Relaxed structures from a DFT study of Ta at the Σ11 (113)[1-10] symmetric tilt grain boundary in bcc Mo

They can include metastable forms and reference structures, such as a clean host or a free molecule. Learned potentials proposed many of the starting structures, and made any amorphous part.

A periodic cell (Mo167Ta), relaxed in r2SCAN with the first 24 atoms held:
168
Lattice="6.6838 7.3892 0 -6.6838 7.3892 0 0 0 27.1508" pbc="T T T"
Mo -1.114 4.393 0.204
Mo 3.342 4.393 0.204
Mo -5.57 7.175 0.159
Mo -1.114 7.175 0.159
Mo 3.342 7.175 0.159
Mo 1.114 11.782 0.204
Mo -1.114 1.754 0.411
Mo -3.342 9.143 0.411
Mo 1.114 9.143 0.411
Mo -3.342 6.43 1.465
Mo 1.114 6.43 1.465
Mo 5.57 6.43 1.465
Mo -3.342 3.718 1.669
Mo 1.114 3.717 1.669
Mo -1.114 11.107 1.669
Mo -5.57 8.432 25.178
Mo -1.114 8.432 25.178
Mo 3.342 8.432 25.178
Mo 1.114 3.627 25.896
Mo -1.114 11.016 25.896
Mo 3.342 11.016 25.896
Mo -3.342 6.364 26.037
Mo 1.114 6.364 26.037
Mo 5.57 6.364 26.037
Mo -5.57 8.524 2.283
Mo -1.114 8.523 2.284
Mo 3.342 8.524 2.284
Mo -1.115 5.726 2.752
Mo 3.341 5.726 2.752
Mo 1.113 13.115 2.752
Mo -1.115 3.084 3.087
Mo -3.343 10.473 3.087
Mo 1.113 10.474 3.086
Mo -3.342 7.804 3.657
Mo 1.114 7.804 3.656
Mo 5.57 7.804 3.657
Mo -3.343 5.059 4.147
Mo 1.113 5.06 4.146
Mo -1.115 12.449 4.147
Mo 1.115 2.422 4.575
Mo -1.113 9.812 4.572
Mo 3.343 9.812 4.572
Mo -5.569 7.106 5.073
Mo -1.114 7.107 5.073
Mo 3.343 7.107 5.073
Mo -1.115 4.423 5.55
Mo 3.343 4.423 5.55
Mo 1.114 11.812 5.552
Mo -1.112 1.757 5.997
Mo -3.343 9.146 5.997
Mo 1.115 9.149 5.992
Mo -3.341 6.453 6.487
Mo 1.116 6.453 6.483
Mo 5.572 6.453 6.487
Mo -3.339 3.761 6.97
Mo 1.115 3.764 6.967
Mo -1.114 11.15 6.97
Mo -5.568 8.47 7.45
Mo -1.113 8.469 7.443
Mo 3.344 8.469 7.444
Mo -1.113 5.768 7.929
Mo 3.344 5.768 7.929
Mo 1.116 13.157 7.933
Mo -1.111 3.101 8.387
Mo -3.339 10.491 8.387
Mo 1.117 10.491 8.391
Mo -3.339 7.812 8.847
Mo 1.116 7.822 8.833
Mo 5.57 7.812 8.847
Mo -3.339 5.096 9.361
Mo 1.116 5.097 9.362
Mo -1.113 12.485 9.361
Mo 1.117 2.466 9.8
Mo -1.109 9.859 9.806
Mo 3.343 9.859 9.806
Mo -1.119 7.112 10.244
Mo 3.351 7.112 10.244
Mo -5.568 7.102 10.251
Mo -1.126 4.446 10.877
Mo 3.361 4.446 10.877
Mo 1.117 11.825 10.894
Mo -1.104 1.798 11.19
Mo -3.346 9.187 11.19
Mo 1.117 9.179 11.187
Mo -3.338 6.369 11.604
Mo 1.117 6.428 11.568
Mo 5.572 6.369 11.605
Mo -3.346 3.791 12.325
Mo -1.104 11.18 12.325
Ta 1.116 3.825 12.356
Mo -5.567 8.41 12.46
Mo -1.113 8.438 12.46
Mo 3.347 8.439 12.46
Mo -3.337 7.636 13.734
Mo 1.119 7.612 13.731
Mo 5.574 7.636 13.734
Mo -1.141 3.016 13.798
Mo -3.311 10.405 13.797
Mo 1.116 10.401 13.781
Mo -1.122 5.648 14.022
Mo 3.355 5.647 14.023
Mo 1.116 13.043 14.01
Mo -5.565 8.367 15.046
Mo -1.107 8.354 15.043
Mo 3.344 8.354 15.044
Mo 1.117 3.669 15.29
Mo -1.104 11.066 15.251
Mo 3.338 11.066 15.251
Mo -3.338 6.265 15.856
Mo 1.117 6.26 15.863
Mo 5.573 6.265 15.856
Mo -1.116 1.668 16.341
Mo -3.333 9.058 16.342
Mo 1.117 9.057 16.333
Mo -1.116 4.315 16.68
Mo 3.351 4.315 16.68
Mo 1.117 11.703 16.673
Mo -5.567 6.986 17.237
Mo -1.11 6.985 17.24
Mo 3.345 6.985 17.24
Mo 1.118 2.341 17.733
Mo -1.108 9.727 17.732
Mo 3.344 9.727 17.732
Mo -3.341 4.981 18.153
Mo 1.116 4.983 18.161
Mo -1.112 12.37 18.153
Mo -3.34 7.684 18.656
Mo 1.117 7.684 18.657
Mo 5.573 7.684 18.656
Mo -1.112 2.982 19.136
Mo -3.339 10.371 19.136
Mo 1.117 10.371 19.132
Mo -1.113 5.649 19.581
Mo 3.345 5.648 19.581
Mo 1.116 13.038 19.579
Mo -5.568 8.343 20.068
Mo -1.112 8.343 20.068
Mo 3.343 8.343 20.068
Mo 1.116 3.647 20.554
Mo -1.111 11.036 20.553
Mo 3.343 11.036 20.553
Mo -3.341 6.329 21.029
Mo 1.115 6.33 21.031
Mo 5.572 6.329 21.029
Mo -1.112 1.642 21.516
Mo -3.339 9.031 21.516
Mo 1.116 9.032 21.516
Mo -1.114 4.309 21.973
Mo 3.343 4.309 21.973
Mo 1.115 11.698 21.972
Mo -5.569 6.984 22.429
Mo -1.113 6.984 22.43
Mo 3.343 6.984 22.43
Mo 1.115 2.314 22.941
Mo -1.113 9.704 22.941
Mo 3.343 9.704 22.941
Mo -3.343 4.94 23.386
Mo 1.114 4.94 23.387
Mo -1.114 12.329 23.386
Mo -3.342 7.696 23.833
Mo 1.114 7.697 23.833
Mo 5.571 7.697 23.832
Mo -1.114 2.976 24.472
Mo -3.342 10.365 24.472
Mo 1.114 10.365 24.473
Mo -1.113 5.623 24.768
Mo 3.343 5.623 24.768
Mo 1.115 13.012 24.768

A periodic cell (Mo167Ta), relaxed in r2SCAN with the first 24 atoms held:
168
Lattice="6.6838 7.3892 0 -6.6838 7.3892 0 0 0 27.1508" pbc="T T T"
Mo -1.114 4.393 0.204
Mo 3.342 4.393 0.204
Mo -5.57 7.175 0.159
Mo -1.114 7.175 0.159
Mo 3.342 7.175 0.159
Mo 1.114 11.782 0.204
Mo -1.114 1.754 0.411
Mo -3.342 9.143 0.411
Mo 1.114 9.143 0.411
Mo -3.342 6.43 1.465
Mo 1.114 6.43 1.465
Mo 5.57 6.43 1.465
Mo -3.342 3.718 1.669
Mo 1.114 3.717 1.669
Mo -1.114 11.107 1.669
Mo -5.57 8.432 25.178
Mo -1.114 8.432 25.178
Mo 3.342 8.432 25.178
Mo 1.114 3.627 25.896
Mo -1.114 11.016 25.896
Mo 3.342 11.016 25.896
Mo -3.342 6.364 26.037
Mo 1.114 6.364 26.037
Mo 5.57 6.364 26.037
Mo -5.57 8.521 2.285
Mo -1.114 8.522 2.284
Mo 3.342 8.522 2.284
Mo -1.115 5.723 2.751
Mo 3.341 5.722 2.752
Mo 1.113 13.112 2.751
Mo -1.115 3.081 3.087
Mo -3.343 10.47 3.086
Mo 1.113 10.47 3.087
Mo -3.342 7.8 3.656
Mo 1.114 7.801 3.657
Mo 5.57 7.801 3.657
Mo -3.343 5.055 4.143
Mo 1.113 5.055 4.146
Mo -1.115 12.445 4.146
Mo 1.115 2.417 4.571
Mo -1.113 9.806 4.571
Mo 3.343 9.806 4.574
Mo -5.57 7.1 5.073
Mo -1.113 7.1 5.073
Mo 3.342 7.1 5.073
Mo -1.113 4.415 5.549
Mo 1.113 11.804 5.549
Mo 3.342 4.415 5.55
Mo -1.113 1.748 5.996
Mo -3.342 9.14 5.992
Mo 1.114 9.137 5.996
Mo -3.34 6.443 6.481
Mo 1.117 6.444 6.483
Mo 5.57 6.444 6.483
Mo -3.341 3.748 6.959
Mo 1.116 3.752 6.967
Mo -1.114 11.141 6.968
Mo -5.569 8.459 7.441
Mo -1.112 8.46 7.442
Mo 3.343 8.456 7.446
Mo -1.11 5.756 7.929
Mo 3.343 5.757 7.933
Mo 1.113 13.146 7.929
Mo -1.112 3.09 8.389
Mo -3.34 10.48 8.391
Mo 1.117 10.479 8.389
Mo -3.34 7.81 8.831
Mo 1.117 7.804 8.847
Mo 5.57 7.804 8.847
Mo -3.341 5.083 9.345
Mo 1.117 5.086 9.359
Mo -1.115 12.476 9.359
Mo 1.117 2.463 9.799
Mo -1.113 9.852 9.8
Mo 3.344 9.854 9.801
Mo -5.574 7.095 10.237
Mo -1.105 7.096 10.237
Mo 3.344 7.095 10.253
Mo -1.106 4.425 10.893
Mo 3.345 4.424 10.893
Mo 1.112 11.814 10.892
Mo -1.108 1.782 11.188
Mo -3.339 9.163 11.19
Mo 1.113 9.172 11.188
Mo -3.339 6.343 11.527
Mo 1.12 6.359 11.602
Mo 5.569 6.359 11.602
Mo -3.34 3.784 12.322
Mo 1.12 3.777 12.319
Mo -1.115 11.166 12.319
Mo -5.583 8.424 12.447
Mo -1.096 8.423 12.447
Mo 3.345 8.435 12.456
Ta -3.338 7.555 13.738
Mo 1.129 7.625 13.733
Mo 5.563 7.624 13.733
Mo -1.109 3.015 13.778
Mo -3.34 10.406 13.779
Mo 1.113 10.404 13.778
Mo -1.078 5.647 14.005
Mo 3.342 5.642 13.975
Mo 1.081 13.037 14.002
Mo 3.346 8.379 15.045
Mo -5.581 8.369 15.051
Mo -1.095 8.369 15.05
Mo -3.339 3.692 15.243
Mo 1.12 3.691 15.245
Mo -1.115 11.08 15.245
Mo -3.339 6.263 15.939
Mo 1.123 6.275 15.863
Mo 5.566 6.275 15.863
Mo -1.108 1.687 16.33
Mo -3.339 9.067 16.332
Mo 1.114 9.076 16.33
Mo -1.106 4.325 16.669
Mo 3.345 4.325 16.671
Mo 1.112 11.714 16.669
Mo -5.577 6.999 17.248
Mo -1.102 6.999 17.248
Mo 3.344 6.999 17.234
Mo 1.118 2.353 17.734
Mo -1.112 9.742 17.734
Mo 3.345 9.744 17.732
Mo -3.341 4.989 18.163
Mo 1.118 4.99 18.154
Mo -1.115 12.379 18.154
Mo -3.34 7.701 18.672
Mo 1.117 7.696 18.657
Mo 5.57 7.696 18.657
Mo -1.113 2.991 19.132
Mo -3.34 10.38 19.132
Mo 1.118 10.38 19.131
Mo -1.11 5.657 19.582
Mo 3.343 5.657 19.581
Mo 1.113 13.046 19.582
Mo 3.343 8.35 20.065
Mo -5.57 8.353 20.069
Mo -1.111 8.353 20.069
Mo 1.116 3.654 20.554
Mo -1.113 11.043 20.554
Mo 3.343 11.041 20.561
Mo -3.341 6.336 21.029
Mo 1.116 6.337 21.029
Mo 5.569 6.337 21.029
Mo -1.112 1.648 21.517
Mo -3.34 9.039 21.521
Mo 1.115 9.037 21.517
Mo -1.113 4.314 21.972
Mo 3.342 4.314 21.971
Mo 1.113 11.703 21.972
Mo -5.569 6.989 22.43
Mo -1.113 6.989 22.43
Mo 3.343 6.989 22.429
Mo 1.115 2.319 22.942
Mo -1.113 9.708 22.941
Mo 3.343 9.708 22.939
Mo -3.343 4.943 23.391
Mo 1.114 4.944 23.388
Mo -1.115 12.333 23.387
Mo -3.342 7.7 23.833
Mo 1.115 7.7 23.833
Mo 5.57 7.7 23.833
Mo -1.114 2.978 24.473
Mo -3.342 10.368 24.475
Mo 1.114 10.367 24.474
Mo -1.113 5.625 24.768
Mo 3.343 5.624 24.767
Mo 1.114 13.014 24.768

A slab (Mo167Ta), relaxed in r2SCAN with the first 24 atoms held:
168
Lattice="6.6838 7.3892 0 -6.6838 7.3892 0 0 0 38.97" pbc="T T F"
Mo -5.569 8.437 18.043
Mo -1.113 8.437 18.043
Mo 3.343 8.437 18.043
Mo 1.115 3.625 18.766
Mo -1.113 11.015 18.766
Mo 3.343 11.015 18.766
Mo -3.341 6.361 18.899
Mo 1.115 6.361 18.899
Mo 5.571 6.361 18.899
Mo -1.113 4.411 20.211
Mo 3.343 4.411 20.211
Mo -5.569 7.198 20.186
Mo -1.113 7.197 20.186
Mo 3.343 7.198 20.186
Mo 1.115 11.8 20.211
Mo -1.113 1.77 20.384
Mo -3.341 9.159 20.384
Mo 1.115 9.159 20.384
Mo -3.341 6.44 21.475
Mo 1.115 6.44 21.475
Mo 5.571 6.44 21.475
Mo -3.341 3.725 21.682
Mo 1.115 3.724 21.682
Mo -1.113 11.114 21.682
Mo -3.343 7.729 6.513
Mo 1.113 7.729 6.513
Mo 5.569 7.729 6.513
Mo -1.115 2.902 6.933
Mo -3.343 10.291 6.933
Mo 1.113 10.291 6.933
Mo -1.114 5.601 7.366
Mo 3.342 5.601 7.366
Mo 1.114 12.99 7.366
Mo -5.57 8.327 7.699
Mo -1.114 8.327 7.699
Mo 3.342 8.327 7.699
Mo 1.115 3.621 8.157
Mo -1.113 11.011 8.157
Mo 3.343 11.011 8.157
Mo -3.341 6.351 8.604
Mo 1.115 6.351 8.604
Mo 5.57 6.351 8.604
Mo -1.112 1.692 9.157
Mo -3.34 9.081 9.157
Mo 1.116 9.081 9.157
Mo -1.112 4.373 9.605
Mo 3.344 4.373 9.605
Mo 1.116 11.762 9.605
Mo -5.568 7.044 10.102
Mo -1.112 7.044 10.102
Mo 3.343 7.044 10.102
Mo 1.115 2.325 10.552
Mo -1.112 9.714 10.552
Mo 3.343 9.714 10.552
Mo -3.341 5 11.035
Mo 1.115 5 11.035
Mo -1.113 12.389 11.035
Mo -3.341 7.68 11.515
Mo 1.115 7.68 11.515
Mo 5.57 7.68 11.515
Mo -1.113 2.985 12.008
Mo -3.341 10.374 12.008
Mo 1.115 10.374 12.008
Mo -1.113 5.664 12.465
Mo 3.342 5.664 12.465
Mo 1.114 13.053 12.465
Mo -5.568 8.36 12.944
Mo -1.113 8.36 12.944
Mo 3.343 8.36 12.944
Mo 1.115 3.65 13.4
Mo -1.113 11.039 13.4
Mo 3.343 11.039 13.4
Mo -3.341 6.343 13.88
Mo 1.115 6.344 13.88
Mo 5.571 6.343 13.88
Mo -1.113 1.651 14.368
Mo -3.341 9.041 14.368
Mo 1.115 9.041 14.368
Mo -1.113 4.322 14.841
Mo 3.343 4.322 14.841
Mo 1.115 11.711 14.841
Mo -5.569 6.999 15.293
Mo -1.113 6.999 15.293
Mo 3.343 6.999 15.293
Mo 1.115 2.323 15.811
Mo -1.113 9.713 15.811
Mo 3.343 9.713 15.811
Mo -3.342 4.943 16.243
Mo 1.114 4.943 16.243
Mo -1.113 12.332 16.243
Mo -3.341 7.697 16.695
Mo 1.115 7.697 16.695
Mo 5.57 7.697 16.695
Mo -1.114 2.978 17.334
Mo -3.342 10.368 17.334
Mo 1.114 10.368 17.334
Mo -1.113 5.627 17.642
Mo 3.343 5.627 17.642
Mo 1.115 13.016 17.642
Mo -5.568 8.526 22.314
Mo -1.112 8.527 22.313
Mo 3.343 8.527 22.313
Mo -1.114 5.727 22.772
Mo 3.343 5.727 22.772
Mo 1.114 13.117 22.771
Mo -1.114 3.087 23.096
Mo -3.34 10.476 23.096
Mo 1.115 10.477 23.095
Mo -3.341 7.812 23.677
Mo 1.115 7.813 23.674
Mo 5.571 7.811 23.677
Mo -3.342 5.068 24.162
Mo 1.115 5.069 24.158
Mo -1.112 12.457 24.162
Mo 1.116 2.428 24.593
Mo -1.112 9.816 24.594
Mo 3.344 9.816 24.594
Mo -5.568 7.111 25.103
Mo -1.113 7.112 25.102
Mo 3.344 7.112 25.102
Mo -1.115 4.422 25.57
Mo 3.344 4.422 25.57
Mo 1.115 11.813 25.574
Mo -1.115 1.756 26.014
Mo -3.338 9.145 26.014
Mo 1.116 9.146 26.02
Mo -3.337 6.45 26.495
Mo 1.116 6.45 26.488
Mo 5.568 6.449 26.495
Mo -3.337 3.764 26.978
Mo 1.115 3.766 26.971
Mo -1.116 11.153 26.978
Mo -5.568 8.454 27.452
Mo -1.107 8.456 27.462
Mo 3.338 8.456 27.462
Mo -1.113 5.782 27.947
Mo 3.345 5.782 27.947
Mo 1.115 13.162 27.949
Mo -1.136 3.112 28.401
Mo -3.317 10.501 28.401
Mo 1.116 10.497 28.419
Mo -3.334 7.826 28.873
Mo 1.116 7.822 28.876
Mo 5.566 7.826 28.874
Mo -3.342 5.16 29.371
Mo 1.116 5.171 29.361
Mo -1.111 12.549 29.371
Ta 1.115 2.467 29.821
Mo -1.109 9.864 29.825
Mo 3.34 9.864 29.825
Mo -5.569 7.112 30.374
Mo -1.113 7.133 30.369
Mo 3.342 7.133 30.369
Mo -1.106 4.41 30.827
Mo 3.334 4.41 30.827
Mo 1.115 11.796 30.824
Mo -1.121 1.715 31.282
Mo -3.333 9.104 31.282
Mo 1.115 9.107 31.277
Mo -3.337 6.395 31.619
Mo 1.114 6.391 31.632
Mo 5.567 6.395 31.619
Mo -1.112 11.08 32.041
Mo 3.34 11.081 32.041
Mo 1.114 3.752 32.082
Mo -5.571 8.495 32.465
Mo -1.101 8.509 32.471
Mo 3.328 8.509 32.471

A slab (Mo167Ta), relaxed in r2SCAN with the first 24 atoms held:
168
Lattice="6.6838 7.3892 0 -6.6838 7.3892 0 0 0 38.97" pbc="T T F"
Mo -5.569 8.437 18.043
Mo -1.113 8.437 18.043
Mo 3.343 8.437 18.043
Mo 1.115 3.625 18.766
Mo -1.113 11.015 18.766
Mo 3.343 11.015 18.766
Mo -3.341 6.361 18.899
Mo 1.115 6.361 18.899
Mo 5.571 6.361 18.899
Mo -1.113 4.411 20.211
Mo 3.343 4.411 20.211
Mo -5.569 7.198 20.186
Mo -1.113 7.197 20.186
Mo 3.343 7.198 20.186
Mo 1.115 11.8 20.211
Mo -1.113 1.77 20.384
Mo -3.341 9.159 20.384
Mo 1.115 9.159 20.384
Mo -3.341 6.44 21.475
Mo 1.115 6.44 21.475
Mo 5.571 6.44 21.475
Mo -3.341 3.725 21.682
Mo 1.115 3.724 21.682
Mo -1.113 11.114 21.682
Mo -3.343 7.728 6.513
Mo 1.112 7.728 6.513
Mo 5.568 7.728 6.513
Mo -1.116 2.901 6.933
Mo -3.344 10.29 6.933
Mo 1.112 10.291 6.933
Mo -1.115 5.6 7.366
Mo 3.341 5.6 7.366
Mo 1.113 12.99 7.366
Mo -5.57 8.326 7.699
Mo -1.114 8.326 7.699
Mo 3.341 8.326 7.699
Mo 1.114 3.62 8.157
Mo -1.114 11.01 8.157
Mo 3.342 11.01 8.157
Mo -3.342 6.35 8.604
Mo 1.114 6.35 8.604
Mo 5.57 6.35 8.604
Mo -1.113 1.691 9.157
Mo -3.341 9.08 9.157
Mo 1.115 9.081 9.157
Mo -1.112 4.372 9.605
Mo 3.344 4.372 9.605
Mo 1.116 11.761 9.605
Mo -5.569 7.043 10.102
Mo -1.113 7.043 10.102
Mo 3.343 7.043 10.102
Mo 1.115 2.325 10.552
Mo -1.113 9.714 10.552
Mo 3.343 9.714 10.552
Mo -3.341 4.999 11.035
Mo 1.115 4.999 11.035
Mo -1.113 12.388 11.035
Mo -3.342 7.679 11.515
Mo 1.114 7.679 11.515
Mo 5.57 7.679 11.515
Mo -1.113 2.984 12.008
Mo -3.341 10.374 12.008
Mo 1.115 10.374 12.008
Mo -1.114 5.663 12.465
Mo 3.342 5.663 12.465
Mo 1.114 13.053 12.465
Mo -5.569 8.36 12.944
Mo -1.113 8.36 12.944
Mo 3.343 8.36 12.944
Mo 1.114 3.65 13.4
Mo -1.113 11.039 13.4
Mo 3.342 11.039 13.4
Mo -3.341 6.343 13.88
Mo 1.115 6.343 13.88
Mo 5.571 6.343 13.88
Mo -1.113 1.651 14.368
Mo -3.341 9.04 14.369
Mo 1.115 9.04 14.369
Mo -1.113 4.322 14.841
Mo 3.343 4.321 14.841
Mo 1.115 11.711 14.841
Mo -5.569 6.999 15.294
Mo -1.113 6.999 15.293
Mo 3.343 6.999 15.293
Mo 1.115 2.323 15.811
Mo -1.113 9.712 15.811
Mo 3.343 9.712 15.811
Mo -3.342 4.943 16.244
Mo 1.114 4.943 16.244
Mo -1.114 12.332 16.243
Mo -3.341 7.697 16.694
Mo 1.114 7.697 16.695
Mo 5.57 7.697 16.695
Mo -1.114 2.978 17.333
Mo -3.342 10.368 17.334
Mo 1.114 10.368 17.333
Mo -1.113 5.626 17.643
Mo 3.343 5.626 17.643
Mo 1.115 13.016 17.643
Mo -5.568 8.526 22.312
Mo -1.112 8.526 22.312
Mo 3.343 8.527 22.312
Mo -1.114 5.727 22.774
Mo 3.342 5.727 22.774
Mo 1.114 13.117 22.774
Mo -1.113 3.086 23.092
Mo -3.341 10.476 23.093
Mo 1.115 10.476 23.092
Mo -3.341 7.811 23.679
Mo 1.115 7.812 23.677
Mo 5.571 7.811 23.677
Mo -3.341 5.068 24.156
Mo 1.115 5.068 24.159
Mo -1.113 12.457 24.159
Mo 1.115 2.427 24.593
Mo -1.112 9.816 24.593
Mo 3.344 9.816 24.593
Mo -5.568 7.112 25.102
Mo -1.113 7.112 25.102
Mo 3.343 7.113 25.1
Mo -1.114 4.421 25.576
Mo 3.342 4.419 25.575
Mo 1.115 11.811 25.575
Mo -1.112 1.757 26.014
Mo -3.34 9.146 26.012
Mo 1.116 9.146 26.015
Mo 1.116 6.447 26.493
Mo 5.571 6.447 26.493
Mo -3.341 6.453 26.499
Mo -3.34 3.769 26.97
Mo 1.118 3.763 26.973
Mo -1.115 11.152 26.973
Mo -5.571 8.458 27.459
Mo -1.11 8.458 27.458
Mo 3.344 8.456 27.46
Mo -1.11 5.776 27.946
Mo 3.344 5.777 27.942
Mo 1.114 13.165 27.946
Mo -1.113 3.104 28.416
Mo -3.34 10.49 28.418
Mo 1.116 10.493 28.415
Mo -3.34 7.82 28.861
Mo 1.116 7.823 28.865
Mo 5.572 7.823 28.865
Mo -3.34 5.16 29.37
Mo 1.116 5.152 29.366
Mo -1.113 12.541 29.366
Mo 1.115 2.467 29.819
Mo -1.112 9.856 29.819
Mo 3.344 9.864 29.808
Mo -5.571 7.134 30.372
Mo -1.111 7.135 30.371
Mo 3.342 7.129 30.366
Mo -1.117 4.407 30.813
Mo 3.342 4.438 30.819
Mo 1.118 11.797 30.813
Mo -1.121 1.719 31.269
Ta -3.341 9.129 31.313
Mo 1.123 9.109 31.269
Mo -3.342 6.392 31.619
Mo 1.106 6.375 31.608
Mo 5.578 6.375 31.608
Mo 1.087 3.684 32.042
Mo -1.087 11.073 32.042
Mo 3.342 11.071 32.025
Mo 0.994 1.11 32.494
Mo -0.993 8.499 32.493
Mo 3.342 8.503 32.466

A slab (Mo167Ta), relaxed in r2SCAN with the first 24 atoms held:
168
Lattice="6.6838 7.3892 0 -6.6838 7.3892 0 0 0 38.97" pbc="T T F"
Mo -5.569 8.437 18.043
Mo -1.113 8.437 18.043
Mo 3.343 8.437 18.043
Mo 1.115 3.625 18.766
Mo -1.113 11.015 18.766
Mo 3.343 11.015 18.766
Mo -3.341 6.361 18.899
Mo 1.115 6.361 18.899
Mo 5.571 6.361 18.899
Mo -1.113 4.411 20.211
Mo 3.343 4.411 20.211
Mo -5.569 7.198 20.186
Mo -1.113 7.197 20.186
Mo 3.343 7.198 20.186
Mo 1.115 11.8 20.211
Mo -1.113 1.77 20.384
Mo -3.341 9.159 20.384
Mo 1.115 9.159 20.384
Mo -3.341 6.44 21.475
Mo 1.115 6.44 21.475
Mo 5.571 6.44 21.475
Mo -3.341 3.725 21.682
Mo 1.115 3.724 21.682
Mo -1.113 11.114 21.682
Mo -3.349 7.699 6.521
Mo 1.118 7.7 6.521
Mo 5.569 7.678 6.519
Mo -1.115 2.871 6.922
Mo -3.352 10.305 6.934
Mo 1.12 10.305 6.933
Ta -1.116 5.628 7.241
Mo 3.346 5.594 7.361
Mo 1.107 12.984 7.36
Mo -5.577 8.315 7.704
Mo -1.115 8.34 7.705
Mo 3.348 8.316 7.704
Mo 1.096 3.629 8.146
Mo 3.359 11.018 8.145
Mo -1.114 11.007 8.151
Mo 5.57 6.343 8.617
Mo -3.358 6.355 8.626
Mo 1.129 6.356 8.626
Mo -1.113 1.68 9.151
Mo -3.343 9.086 9.152
Mo 1.117 9.086 9.152
Mo -1.113 4.363 9.614
Mo 3.344 4.366 9.608
Mo 1.114 11.755 9.608
Mo -5.564 7.04 10.102
Mo -1.114 7.032 10.083
Mo 3.337 7.04 10.102
Mo 1.118 2.321 10.553
Mo -1.113 9.714 10.557
Mo 3.339 9.711 10.553
Mo -3.342 4.995 11.037
Mo 1.115 4.995 11.037
Mo -1.114 12.383 11.033
Mo -3.341 7.68 11.52
Mo 1.113 7.68 11.52
Mo 5.57 7.683 11.521
Mo -1.114 2.986 11.998
Mo -3.343 10.37 12.007
Mo 1.116 10.37 12.007
Mo -1.114 5.664 12.472
Mo 3.34 5.662 12.466
Mo 1.116 13.051 12.466
Mo -5.57 8.359 12.939
Mo -1.113 8.356 12.94
Mo 3.343 8.359 12.939
Mo 1.113 3.649 13.4
Mo -1.113 11.04 13.403
Mo 3.344 11.038 13.399
Mo -3.342 6.342 13.879
Mo 1.116 6.342 13.879
Mo 5.571 6.341 13.878
Mo -1.113 1.652 14.375
Mo -3.342 9.04 14.371
Mo 1.115 9.04 14.37
Mo -1.114 4.321 14.836
Mo 3.343 4.32 14.84
Mo 1.114 11.709 14.84
Mo -5.57 6.997 15.296
Mo -1.114 7 15.296
Mo 3.342 6.997 15.295
Mo 1.115 2.322 15.808
Mo -1.113 9.711 15.809
Mo 3.343 9.711 15.808
Mo -3.341 4.941 16.245
Mo 1.114 4.941 16.245
Mo -1.114 12.331 16.246
Mo -3.342 7.696 16.694
Mo 1.114 7.696 16.694
Mo 5.57 7.695 16.692
Mo -1.114 2.978 17.341
Mo -3.342 10.367 17.336
Mo 1.113 10.367 17.335
Mo -1.113 5.625 17.64
Mo 3.343 5.627 17.641
Mo 1.115 13.016 17.641
Mo -5.568 8.526 22.312
Mo -1.112 8.527 22.312
Mo 3.344 8.527 22.312
Mo -1.113 5.727 22.774
Mo 3.342 5.726 22.773
Mo 1.114 13.116 22.773
Mo -1.113 3.087 23.093
Mo -3.341 10.476 23.094
Mo 1.115 10.476 23.093
Mo -3.341 7.811 23.676
Mo 1.115 7.812 23.676
Mo 5.571 7.811 23.676
Mo -3.341 5.069 24.159
Mo 1.115 5.069 24.159
Mo -1.113 12.458 24.159
Mo 1.116 2.426 24.593
Mo -1.112 9.816 24.593
Mo 3.344 9.816 24.593
Mo -5.568 7.112 25.1
Mo -1.112 7.112 25.1
Mo 3.344 7.112 25.1
Mo -1.114 4.419 25.574
Mo 3.342 4.419 25.574
Mo 1.114 11.809 25.574
Mo -1.112 1.757 26.015
Mo -3.34 9.146 26.015
Mo 1.116 9.146 26.015
Mo -3.34 6.449 26.492
Mo 1.115 6.449 26.492
Mo 5.571 6.449 26.492
Mo -3.34 3.765 26.972
Mo 1.115 3.765 26.972
Mo -1.112 11.154 26.972
Mo -5.568 8.458 27.46
Mo -1.112 8.458 27.46
Mo 3.343 8.458 27.46
Mo -1.112 5.779 27.945
Mo 3.344 5.779 27.945
Mo 1.116 13.168 27.945
Mo -1.112 3.104 28.415
Mo -3.34 10.493 28.414
Mo 1.116 10.493 28.414
Mo -3.34 7.827 28.869
Mo 1.116 7.827 28.869
Mo 5.572 7.827 28.868
Mo -3.34 5.154 29.365
Mo 1.116 5.154 29.365
Mo -1.112 12.544 29.365
Mo 1.116 2.472 29.816
Mo -1.112 9.862 29.816
Mo 3.344 9.861 29.816
Mo -5.569 7.13 30.364
Mo -1.113 7.13 30.364
Mo 3.343 7.13 30.364
Mo -1.113 4.403 30.817
Mo 3.342 4.402 30.817
Mo 1.114 11.792 30.817
Mo -1.113 1.717 31.27
Mo -3.341 9.107 31.27
Mo 1.115 9.107 31.27
Mo -3.341 6.386 31.605
Mo 1.115 6.386 31.605
Mo 5.571 6.386 31.605
Mo 1.114 3.685 32.036
Mo -1.114 11.075 32.036
Mo 3.342 11.075 32.036
Mo -5.57 8.511 32.46
Mo -1.114 8.511 32.459
Mo 3.342 8.511 32.46
